Relaxed surfaces of ScAgSe2 (R3m)

Miller indices refer to the conventional cell with roughly a = 3.9 Å, c = 21.4 Å. A slab's termination, or an adsorbate's site, needn't be the most stable one. Unless it was free, the lattice is the bulk crystal's, which may come from another functional.

A (10-11) slab (5 Ag, 5 Sc and 10 Se atoms), relaxed in r2SCAN with the first 9 atoms held:
20
Lattice="3.9253 0 0 -1.9627 7.2211 0 0 0 30.0949" pbc="T T F"
Sc 1.963 0.489 11.704
Se 0 2.239 12.573
Se 0 6.663 14.165
Ag 0 4.151 14.564
Sc 0 1.023 15.061
Se 1.963 2.772 15.93
Se 1.963 7.197 17.522
Ag 1.963 4.684 17.921
Sc 1.963 1.556 18.418
Se 0 5.619 7.297
Sc 1.963 6.842 8.482
Ag 0 3.48 8.674
Se 1.963 1.556 9.079
Se 1.963 6.035 10.941
Ag 1.963 3.48 11
Se 0 3.352 19.181
Se 1.963 0.625 20.925
Sc 0 2.392 21.613
Ag 0 5.381 21.58
Se 1.963 3.852 22.653

A (11-20) slab (7 Ag, 7 Sc and 14 Se atoms), relaxed in r2SCAN:
28
Lattice="6.7989 0 0 2.2663 7.1316 0 0 0 26.676" pbc="T T F"
Se 2.115 1.365 7.264
Se 6.935 5.766 7.26
Sc 9.054 7.117 7.872
Ag 7.337 3.348 7.993
Ag 3.132 3.026 9.136
Sc 5.68 7.011 9.2
Se 5.586 1.629 9.462
Se 3.429 5.565 9.538
Se 2.253 1.467 11.329
Se 6.755 5.681 11.339
Ag 6.984 3.156 11.495
Sc 9.012 7.101 11.464
Se 5.605 1.576 13.338
Ag 2.892 3.129 13.338
Se 3.371 5.63 13.338
Sc 5.639 7.068 13.338
Ag 6.984 3.156 15.181
Sc 9.012 7.101 15.212
Se 2.253 1.467 15.347
Se 6.755 5.681 15.337
Se 3.429 5.565 17.138
Se 5.586 1.629 17.214
Ag 3.132 3.026 17.54
Sc 5.68 7.011 17.476
Ag 7.337 3.348 18.683
Sc 9.054 7.117 18.804
Se 2.115 1.365 19.412
Se 6.935 5.766 19.416

A (10-14) slab (5 Ag, 5 Sc and 10 Se atoms), relaxed in r2SCAN with the first 8 atoms held:
20
Lattice="3.9253 0 0 0 8.4501 0 0 0 27.7406" pbc="T T F"
Ag 1.963 4.459 11.684
Se 0 8.429 13.188
Sc 1.963 1.786 13.382
Se 0 3.737 13.485
Ag 0 6.282 14.553
Se 1.963 1.803 16.057
Sc 0 3.609 16.251
Se 1.963 5.56 16.354
Se 0 4.894 7.379
Se 0 8.435 7.794
Sc 1.963 6.496 7.957
Ag 0 2.516 8.179
Sc 0 0.097 10.428
Se 1.963 6.707 10.557
Se 1.963 1.99 10.686
Ag 1.963 8.052 17.372
Ag 0 1.165 18.762
Sc 1.963 5.457 18.927
Se 0 3.665 19.064
Se 0 7.205 19.487

A (10-17) slab (7 Ag, 7 Sc and 14 Se atoms), relaxed in r2SCAN with the first 12 atoms held:
28
Lattice="3.9253 0 0 -1.9627 10.6666 0 0 0 29.2616" pbc="T T F"
Se 1.963 4.96 11.996
Ag 1.963 7.699 12.339
Sc 0 3.053 12.422
Se 1.963 1.261 12.72
Se 0 7.488 14.269
Ag 0 10.227 14.612
Sc 1.963 5.581 14.694
Se 0 3.789 14.993
Se 1.963 10.016 16.541
Ag 0 2.088 16.885
Sc 0 8.109 16.967
Se 1.963 6.317 17.266
Se 0 10.433 7.475
Ag 1.963 2.358 7.859
Se 0 6.877 7.954
Sc 1.963 8.624 8.133
Se 0 2.521 9.733
Sc 1.963 0.543 10.108
Ag 0 5.675 10.182
Se 1.963 9.476 10.592
Se 1.963 1.891 18.747
Ag 1.963 4.668 19.272
Sc 1.963 10.639 19.262
Se 0 8.874 19.56
Ag 0 6.527 20.372
Sc 1.963 2.378 21.304
Se 0 4.276 21.391
Se 0 0.71 21.817
